Relaxed structures from a DFT study of the aqueous cleavage of the Ge-H bond of GeH(GeH3)2-H (a cluster model of germanium) by OH⁻ with N(CH3)4⁺; 3 further explicit waters, its parts already together

They can include metastable forms and fragments. Learned potentials proposed many of the starting structures.

The reactants' complex (4 C, 3 Ge, 27 H, 1 N and 4 O atoms, singlet), relaxed in B3LYP-D4 in a continuum of water:
39
pbc="F F F"
Ge 2.894 2.49 -1.649
Ge 1.195 1.062 -2.652
Ge -1.001 2.113 -2.592
H 1.158 -0.303 -1.93
O 1.634 0.922 2.446
C -0.151 -2.472 0.249
N -1.427 -1.693 0.144
C -2.469 -2.319 1.021
C -1.185 -0.281 0.588
C -1.9 -1.696 -1.278
O 0.474 -0.881 3.93
O 2.917 -0.499 0.667
O -0.023 2.729 1.533
H 4.283 1.818 -1.685
H 2.986 3.819 -2.43
H 2.549 2.818 -0.184
H 1.575 0.781 -4.125
H -2.107 1.154 -3.078
H -1.362 2.576 -1.166
H -1.005 3.356 -3.508
H 2.301 1.39 2.97
H -0.346 -3.504 -0.065
H 0.592 -2.005 -0.407
H 0.19 -2.443 1.29
H -2.636 -3.349 0.684
H -3.392 -1.733 0.936
H -2.104 -2.309 2.055
H -2.119 0.282 0.483
H -0.86 -0.297 1.632
H -0.406 0.153 -0.045
H -1.13 -1.226 -1.9
H -2.834 -1.125 -1.335
H -2.065 -2.735 -1.588
H 0.915 -0.158 3.361
H -0.46 -0.633 3.969
H 2.41 0.065 1.344
H 2.385 -0.457 -0.141
H -0.103 2.563 0.583
H 0.63 2.026 1.87

The products' complex (4 C, 3 Ge, 27 H, 1 N and 4 O atoms, singlet), relaxed in B3LYP-D4 in a continuum of water:
39
pbc="F F F"
Ge -0.094 -3.188 -0.671
Ge -1.049 -1.396 -2.05
Ge 0.629 -0.568 -3.633
H -2.439 2.49 1.291
O -4.036 0.779 -1.786
C 2.83 1.034 2.378
N 1.605 0.569 1.652
C 1.1 -0.695 2.279
C 1.942 0.312 0.214
C 0.542 1.624 1.734
O -2.515 -0.804 1.312
O -0.59 2.27 -1.621
O -1.659 -0.055 -1.05
H -0.126 -4.534 -1.433
H -0.877 -3.388 0.648
H 1.377 -2.911 -0.294
H -2.235 -1.998 -2.862
H 0.106 0.648 -4.434
H 1.022 -1.662 -4.655
H 1.922 -0.126 -2.914
H -4.665 0.143 -1.416
H 3.595 0.251 2.307
H 2.566 1.216 3.426
H 3.184 1.958 1.906
H 0.861 -0.491 3.329
H 0.203 -1.016 1.739
H 1.884 -1.458 2.204
H 1.034 -0.022 -0.298
H 2.307 1.244 -0.231
H 2.713 -0.466 0.17
H 0.308 1.799 2.791
H 0.925 2.539 1.268
H -0.344 1.266 1.2
H -2.167 -0.524 0.403
H -2.084 -1.655 1.478
H -0.989 1.366 -1.404
H -0.522 2.277 -2.587
H -3.137 2.741 1.12
H -3.126 0.433 -1.507

An intermediate (4 C, 3 Ge, 27 H, 1 N and 4 O atoms, singlet), relaxed in B3LYP-D4 in a continuum of water:
39
pbc="F F F"
Ge -1.805 -2.629 2.402
Ge -0.038 -3.068 0.773
Ge -0.779 -2.958 -1.558
H 0.714 -0.016 2.386
O 1.346 -1.897 1.023
C -1.759 2.265 -1.934
N -0.99 1.737 -0.762
C -1.872 0.847 0.061
C 0.191 0.951 -1.247
C -0.512 2.88 0.081
O 2.459 1.674 2.076
O 2.866 -1.295 -1.098
O 3.722 1.282 -0.388
H -2.536 -1.308 2.108
H -2.836 -3.777 2.322
H -1.245 -2.583 3.838
H 0.601 -4.454 1.038
H 0.373 -2.507 -2.481
H -1.25 -4.355 -2.017
H -1.952 -1.974 -1.736
H 1.068 -1.084 1.591
H -2.613 2.842 -1.559
H -1.094 2.906 -2.526
H -2.105 1.416 -2.534
H -2.209 0.014 -0.567
H -1.288 0.47 0.908
H -2.728 1.434 0.413
H 0.722 0.552 -0.377
H 0.843 1.618 -1.821
H -0.172 0.132 -1.878
H -1.385 3.442 0.433
H 0.134 3.52 -0.533
H 0.05 2.474 0.93
H 1.738 0.966 2.213
H 3.084 1.525 2.803
H 2.273 -1.326 -1.863
H 2.283 -1.522 -0.321
H 3.424 0.39 -0.678
H 3.276 1.416 0.48
